Relaxed structures: amorphous C85H15 at 2.338 g/cm³

A learned potential made each cell by melting and quenching, and DFT then relaxed it at 0 K.

A cell of the glass, at a fixed density (C93H16), relaxed in r2SCAN+rVV10:
109
Lattice="9.3017 0 0 0 9.3017 0 0 0 9.3017" pbc="T T T"
C 0.219 3.73 0.038
C 6.695 1.22 0.057
H 2.76 2.008 0.11
C 5.196 6.427 0.054
C 8.958 5.204 0.327
C 1.417 6.996 0.281
C 2.342 9.292 0.287
C 7.869 0.47 0.538
C 0.993 0.851 0.508
C 5.018 2.989 0.524
C 6.527 5.924 0.648
H 4.407 6.138 0.732
C 6.162 2.236 0.923
C 3.194 4.569 1.08
H 6.325 4.935 1.079
C 4.69 8.693 1.117
C 3.445 0.021 1.268
C 4.346 3.831 1.448
C 0.432 3.062 1.485
C 0.669 1.724 1.704
C 1.753 6.635 1.732
C 2.632 5.514 1.909
C 7.832 9.133 1.89
C 8.883 5.202 1.953
C 6.881 6.651 2.117
C 6.827 8.119 2.093
C 6.732 2.558 2.161
C 5.538 8.749 2.207
H 2.497 1.579 2.322
C 3.286 0.846 2.353
H 7.649 2.108 2.467
C 0.247 4.075 2.541
C 4.875 3.986 2.716
H 5.973 6.346 2.661
C 8.034 5.937 2.796
C 0.319 1.086 3.02
C 8.42 0.262 3.052
C 6.1 3.373 3.068
C 1.556 7.134 3.076
C 3.025 5.44 3.256
H 0.916 7.968 3.324
C 5.262 0.078 3.447
C 4.045 0.828 3.509
C 4.12 4.705 3.651
C 0.522 4.097 3.978
C 2.253 6.33 4.03
C 1.008 1.264 4.174
C 7.674 0.085 4.295
C 8.113 5.819 4.268
H 4.467 7.141 4.279
C 2.159 2.152 4.4
C 3.459 1.676 4.542
C 6.408 3.235 4.454
C 6.241 9.283 4.535
H 6.368 6.96 4.586
H 3.28 8.381 4.609
H 7.174 2.521 4.741
C 9.183 5.063 4.815
C 1.481 3.357 4.88
C 4.435 4.576 5.017
C 7.1 6.384 5.131
C 3.851 7.576 5.067
C 5.457 3.596 5.351
C 8.42 0.278 5.479
C 0.468 0.812 5.462
C 2.801 6.489 5.468
C 5.764 9.11 5.849
C 4.086 1.729 5.859
C 3.727 5.319 5.908
C 1.413 3.804 6.165
C 4.659 8.143 6.197
C 5.074 2.522 6.262
C 0.352 4.891 6.337
C 6.835 6.326 6.487
C 1.97 6.857 6.742
C 7.966 0.142 6.764
C 3.324 0.868 6.797
C 0.869 0.975 6.775
C 3.502 8.841 6.963
C 5.616 7.089 7.075
C 6.551 0.018 7.152
C 8.456 4.482 7.18
C 4.065 5.151 7.323
C 0.945 6.049 7.285
C 2.091 1.568 7.41
C 2.098 3.201 7.362
C 7.551 5.514 7.536
C 2.457 7.925 7.533
C 9.125 0.32 7.65
C 5.466 2.295 7.615
H 8.901 2.461 7.622
H 0.18 8.555 7.644
C 4.879 6.051 7.915
C 6.25 1.229 8.04
C 3.547 3.875 7.983
C 6.207 8.1 8.077
C 8.549 3.338 8.16
C 4.694 3.033 8.477
H 7.558 3.165 8.549
H 7.149 7.753 8.501
H 4.188 8.061 8.592
C 1.54 3.767 8.679
C 0.655 6.131 8.785
C 2.141 1.288 8.905
C 2.084 8.032 8.881
C 7.6 5.616 8.984
C 9.041 0.515 9.112
C 2.7 4.232 9.124
C 5.086 7.962 9.168

A cell of the glass, at a fixed density (C98H18), relaxed in r2SCAN+rVV10:
116
Lattice="9.4686 0 0 0 9.4686 0 0 0 9.4686" pbc="T T T"
C 1.666 1.85 0.073
H 4.142 2.407 0.127
C 4.998 4.293 0.136
C 8.703 3.454 0.323
C 0.912 0.701 0.419
C 5.937 0.882 0.471
C 0.056 5.829 0.465
C 7.122 7.12 0.486
C 6.895 1.963 0.619
C 5.009 7.779 0.562
C 5.753 6.472 0.651
C 2.309 2.423 1.134
H 8.402 0.938 1.238
C 2.273 3.897 1.183
C 9.075 8.396 1.224
C 9.296 0.417 1.538
C 4.65 4.609 1.469
C 7.75 7.781 1.479
C 5.389 0.401 1.69
C 9.263 3.415 1.659
C 0.514 6.226 1.746
C 5.017 8.537 1.713
C 5.281 5.795 1.935
C 6.965 2.6 1.96
C 0.963 4.017 2.047
C 3.443 4.241 2.003
C 0.537 7.565 2.068
H 2.802 0.732 2.286
C 2.716 1.806 2.276
C 8.035 3.444 2.366
H 7.428 7.627 2.501
C 5.368 1.089 2.922
C 0.789 5.223 2.913
C 4.896 7.899 2.947
H 0.419 1.856 3.019
C 6.066 2.299 3.002
C 0.119 0.816 3.053
C 4.947 6.504 3.066
C 1.097 8.046 3.312
C 3.248 3.909 3.381
C 2.853 2.589 3.467
C 7.955 4.346 3.452
C 1.214 9.449 3.583
C 8.995 5.201 3.688
C 1.904 5.822 3.779
H 7.244 8.638 3.853
C 4.775 0.517 4.083
C 3.091 5.22 4.066
C 4.529 8.604 4.082
C 6.034 3.063 4.221
C 1.767 7.194 4.157
C 8.636 0.749 4.395
H 0.452 3.179 4.399
C 6.877 4.172 4.359
C 4.282 6.119 4.384
C 2.094 0.475 4.533
H 8.928 5.96 4.456
C 2.73 1.813 4.704
C 7.668 9.182 4.683
H 4.966 5.569 5.014
C 4.342 1.474 5.14
C 4.042 7.576 5.109
C 5.214 2.686 5.296
C 0.465 2.779 5.415
C 2.496 7.717 5.361
C 8.962 1.579 5.48
C 6.838 4.941 5.501
H 7.468 5.817 5.554
C 2.273 9.157 5.666
C 1.973 2.539 5.775
H 2.437 3.518 5.899
C 7.283 8.762 5.957
H 4.255 0.926 6.074
H 2.261 7.082 6.226
C 0.081 3.84 6.375
H 1.775 5.282 6.4
C 4.862 7.679 6.366
C 6.271 7.739 6.403
C 5.309 3.411 6.541
C 6.119 4.602 6.614
H 9.238 6.577 6.7
C 8.413 1.279 6.82
C 2.186 0.38 6.894
C 1.938 1.778 7.035
C 1.026 4.817 7.049
C 8.042 9.35 7.099
C 8.508 3.694 7.231
H 4.034 5.397 7.339
H 4.21 1.864 7.447
C 6.734 6.914 7.525
C 4.671 2.813 7.642
C 9.448 5.925 7.557
C 8.114 2.37 7.692
H 5.742 0.644 7.797
C 6.543 5.448 7.797
C 4.193 7.507 7.759
C 8.265 4.968 8.012
C 2.026 9.016 7.996
C 2.696 7.845 8.058
C 1.678 2.46 8.213
C 1.697 3.931 8.193
C 4.159 6.01 8.244
C 8.189 8.621 8.291
C 7.334 7.525 8.569
C 5.492 0.216 8.759
C 0.47 6.752 8.832
C 2.014 6.828 8.773
C 4.885 8.41 8.81
C 5.475 5.508 8.94
C 4.592 3.157 8.965
C 2.846 5.809 9.007
C 0.992 9.188 8.988
C 7.812 2.475 9.155
C 9.398 8.235 9.161
C 2.274 4.508 9.278
C 8.767 4.761 9.384

A cell of the glass, at a fixed density (C93H16), relaxed in r2SCAN+rVV10:
109
Lattice="9.3017 0 0 0 9.3017 0 0 0 9.3017" pbc="T T T"
C 3.932 0.739 0.151
C 7.096 0.669 0.245
C 1.612 1.395 0.22
H 7.627 3.936 0.21
C 4.212 6.489 0.279
H 1.627 5.189 0.419
C 8.619 8.159 0.724
H 3.232 3.257 0.818
C 0.828 4.541 0.822
C 6.385 5.577 0.774
C 6.78 1.904 0.939
C 5.533 2.427 0.89
C 8.855 5.461 0.916
C 7.533 4.656 1.007
C 7.939 9.251 1.108
C 1.705 7.603 1.21
C 3.91 0.259 1.477
H 8.768 2.396 1.506
H 6.363 6.385 1.487
C 1.641 1.278 1.581
C 3.587 3.405 1.838
C 3.934 6.643 1.776
C 0.311 7.692 1.77
C 4.967 3.256 1.93
C 7.783 2.386 1.969
H 3.699 5.586 1.986
C 2.809 0.708 2.204
H 0.915 1.739 2.231
C 9.031 6.316 2.227
C 2.624 7.31 2.161
C 7.41 3.826 2.322
C 1.322 4.233 2.296
C 8.042 0.022 2.608
C 4.885 0.127 2.649
H 5.605 0.934 2.63
C 2.526 3.646 2.786
C 6 3.663 2.903
C 4.948 6.899 2.87
C 5.733 8.133 2.878
C 0.084 8.75 2.865
C 7.1 8.093 3.014
C 7.808 6.734 3.131
C 7.84 1.425 3.178
C 0.398 5.005 3.168
C 3.565 0.788 3.389
C 8.293 4.41 3.424
C 2.356 7.163 3.579
H 6.852 1.467 3.655
C 7.634 5.694 3.98
C 4.616 6.248 4.057
C 0.656 8.973 4.073
C 2.881 3.116 4.209
C 5.894 3.589 4.233
C 3.16 6.154 4.18
C 8.765 1.888 4.283
C 3.479 1.776 4.433
C 1.533 7.903 4.531
C 8.407 3.41 4.59
C 0.907 4.959 4.64
H 4.948 3.385 4.67
C 0.323 0.903 4.897
C 2.312 5.382 5.141
H 4.09 8.249 5.067
C 6.985 3.86 5.239
C 5.625 6.219 5.201
C 0.248 3.972 5.32
C 2.919 4.017 5.291
C 6.973 5.42 5.326
H 7.435 1.249 5.652
C 4.085 1.501 5.726
C 4.878 8.436 5.784
C 1.664 7.681 5.94
C 5.76 7.328 5.999
C 4.943 0.397 6.232
C 0.909 0.868 6.262
C 2.294 6.397 6.325
C 6.858 1.768 6.398
C 6.683 3.094 6.454
C 3.59 3.758 6.47
C 0.411 3.358 6.639
C 7.631 6.028 6.623
C 4.109 2.488 6.693
C 1.47 8.877 6.804
C 6.913 7.226 6.892
C 0.752 2.062 7.081
C 5.935 0.986 7.259
C 3.92 4.847 7.356
C 3.116 6.058 7.415
C 8.549 5.463 7.631
C 0.047 4.216 7.729
H 2.794 1.374 7.82
C 5.081 2.217 7.814
C 5.947 3.475 7.75
C 7.234 8.102 7.983
C 5.08 4.693 8.084
C 1.97 8.809 8.136
C 6.698 0.109 8.289
H 6.72 3.42 8.493
C 0.672 2.164 8.643
H 1.151 6.954 8.585
C 2.632 0.719 8.672
C 3.209 6.748 8.68
H 8.949 1.77 8.813
C 8.598 6.169 8.837
C 0.522 3.646 8.919
C 8.17 7.497 8.898
C 1.973 7.546 9.003
C 4.698 1.82 9.172
C 5.323 5.581 9.207

A cell of the glass, at a fixed density (C98H18), relaxed in r2SCAN+rVV10:
116
Lattice="9.4686 0 0 0 9.4686 0 0 0 9.4686" pbc="T T T"
C 7.475 7.682 0.039
C 3.554 7.979 0.343
H 5.843 5.321 0.355
C 8.524 1.356 0.537
C 1.803 4.888 0.523
H 5.22 9.141 0.579
C 5.275 2.713 0.742
C 5.014 8.059 0.703
C 6.772 2.878 0.838
C 2.762 3.932 0.848
C 0.619 7.115 0.835
H 0.752 2.966 1.138
H 8.519 4.904 1.052
H 2.889 8.242 1.154
C 0.278 0.97 1.298
C 1.238 5.958 1.312
C 7.906 7.383 1.325
C 7.488 1.662 1.377
C 1.038 2.044 1.625
C 7.697 4.987 1.749
C 6.86 3.951 1.891
C 9.27 7.77 1.916
C 7.231 6.316 2.046
C 4.665 2.895 2.124
C 3.186 3.429 2.189
C 5.356 7.848 2.215
C 0.16 9.339 2.324
C 5.95 6.501 2.44
H 6.165 8.57 2.404
C 2.193 2.148 2.591
C 2.694 0.721 2.748
C 7.469 1.274 2.738
C 0.924 5.809 2.675
C 5.642 3.992 2.75
C 5.121 5.411 2.756
H 1.94 8.237 2.842
C 3.962 0.34 3.044
C 0.105 6.862 3.088
C 1.582 9.238 3.07
C 8.468 0.404 3.201
C 4.853 1.683 3.152
C 3.887 5.69 3.25
C 4.246 8.228 3.162
C 3.015 4.486 3.436
C 6.344 1.727 3.64
C 1.584 5.009 3.73
C 3.592 7.101 3.734
H 9.386 3.547 3.948
C 1.895 2.512 4.074
C 5.865 3.329 4.159
C 0.934 3.705 4.3
C 0.388 7.226 4.401
C 4.553 2.504 4.473
C 8.457 9.362 4.516
C 3.174 3.248 4.617
C 1.521 9.324 4.675
H 5.074 5.797 4.752
H 6.838 7.309 4.812
C 1.452 6.234 4.916
C 0.194 8.534 4.856
C 6.301 1.05 4.979
C 1.37 1.363 4.983
H 0.3 1.525 5.07
C 2.807 7.045 5.09
H 8.212 2.795 5.166
C 7.44 0.26 5.403
C 6.537 4.031 5.362
C 2.593 8.519 5.44
C 5.14 1.528 5.532
C 7.738 3.595 5.717
C 5.211 6.171 5.743
C 6.164 7.283 5.663
C 1.142 3.96 5.805
C 2.648 3.878 5.903
C 0.748 5.407 5.945
H 1.77 1.58 5.96
C 3.775 6.42 6.28
C 5.854 4.961 6.42
C 9.007 5.535 6.491
C 3.371 8.885 6.478
C 3.507 4.801 6.574
H 8.41 6.433 6.574
C 6.321 8.105 6.699
C 7.408 9.069 6.687
C 4.505 1.623 6.81
C 8.463 4.176 6.901
C 0.23 3.275 7.015
C 4.689 4.162 6.954
C 3.474 0.767 7.127
C 3.896 7.71 7.344
C 0.045 0.572 7.514
C 9.134 1.94 7.556
H 6.031 2.678 7.622
C 4.944 2.794 7.637
C 8.426 9.079 7.603
C 2.357 1.191 7.849
C 6.448 5.145 7.815
C 5.379 8.094 7.826
C 1.321 0.183 7.858
C 1.149 3.516 8.133
C 7.484 4.256 8.079
H 5.273 9.144 8.117
C 2.185 2.582 8.35
C 1.57 8.331 8.396
H 0.342 5.422 8.543
C 2.993 7.865 8.593
H 4.59 5.789 8.725
C 8.561 8.161 8.689
C 8.409 2.153 8.778
C 1.087 4.695 8.813
C 5.665 5.861 8.901
C 7.553 3.223 9.035
C 0.437 7.776 9.022
C 4.513 2.703 9.106
C 5.952 7.392 9.108
C 3.121 3.018 9.282

A cell of the glass, at a fixed density (C93H16), relaxed in r2SCAN+rVV10:
109
Lattice="9.3017 0 0 0 9.3017 0 0 0 9.3017" pbc="T T T"
C 1.772 2.736 0.06
C 7.743 4.433 0.125
C 5.164 7.889 0.106
H 0.757 3.051 0.234
C 4.119 3.298 0.248
H 8.268 6.61 0.19
C 8.697 7.596 0.229
C 6.795 0.978 0.336
C 8.261 1.187 0.283
C 5.087 4.286 0.297
C 2.788 3.516 0.593
C 4.733 5.589 0.822
C 1.866 5.631 0.887
C 0.412 7.838 1.186
H 3.025 8.499 1.244
C 5.467 8.447 1.397
C 8.813 1.729 1.468
C 8.135 4.236 1.478
C 2.582 4.632 1.48
C 6.068 0.541 1.626
H 4.023 1.375 1.677
C 0.99 8.984 1.68
C 1.136 6.622 1.789
C 8.135 2.889 2.036
H 5.257 2.571 2.061
C 2.414 8.613 2.146
C 0.359 0.905 2.158
C 4.961 1.534 2.189
C 4.57 5.608 2.286
H 2.367 1.937 2.453
C 8.331 5.217 2.52
C 3.479 4.761 2.713
C 0.064 6.092 2.718
C 5.194 7.966 2.664
H 2.901 0.003 2.805
C 2.076 7.324 2.787
H 7.554 8.77 2.892
C 6.82 0.264 2.998
H 1.196 3.795 3.023
C 7.423 2.715 3.144
C 5.34 6.593 3.069
C 7.196 5.068 3.417
C 2.107 1.942 3.513
C 0.735 1.104 3.595
C 4.77 1.176 3.631
C 5.446 9.056 3.651
C 6.75 3.793 3.765
C 6.522 6.307 3.766
C 7.277 1.467 3.87
C 1.799 3.395 3.856
C 3.071 4.231 3.941
H 1.037 0.125 3.968
C 0.339 6.583 4.013
C 1.671 7.125 4.103
C 3.333 1.386 4.306
C 8.807 1.456 4.567
C 5.873 1.796 4.642
C 7.313 7.117 4.647
C 5.85 3.349 4.705
H 3.047 0.441 4.766
C 8.682 6.846 4.992
C 0.948 3.493 5.064
C 5.525 8.712 5.112
H 3.47 2.066 5.151
H 8.825 0.656 5.315
C 9.106 2.725 5.329
C 3.66 4.49 5.277
C 6.862 8.229 5.312
C 2.08 7.636 5.388
C 5.093 4.386 5.461
C 5.579 0.857 5.831
C 4.639 7.657 5.802
C 1.392 4.476 5.982
C 3.268 8.003 6.024
C 5.776 5.382 6.115
H 6.85 5.31 6.249
C 9.097 7.415 6.219
H 4.644 1.157 6.291
C 2.732 4.846 6.297
C 8.253 3.056 6.434
C 1.06 7.929 6.359
C 7.409 8.875 6.419
C 4.958 6.532 6.543
C 0.447 4.903 6.824
C 6.712 0.802 6.89
C 7.229 2.282 7.06
C 8.526 4.277 7.053
C 8.233 8.086 7.134
C 2.94 8.693 7.193
C 1.56 8.855 7.349
C 2.958 5.477 7.65
C 4.154 6.188 7.8
C 3.858 0.009 7.976
C 6.464 2.858 8.048
H 6.296 4.991 8.064
C 0.593 5.369 8.15
C 1.075 0.587 8.21
C 6.17 0.531 8.309
C 8.58 4.777 8.435
C 5.136 8.843 8.363
C 3.435 1.252 8.512
C 8.55 8.436 8.468
C 2.045 1.561 8.639
C 9.024 0.491 8.664
C 1.816 5.552 8.7
C 5.797 1.837 8.782
C 6.33 4.154 8.761
C 4.407 2.088 8.988
C 4.67 6.601 9.15
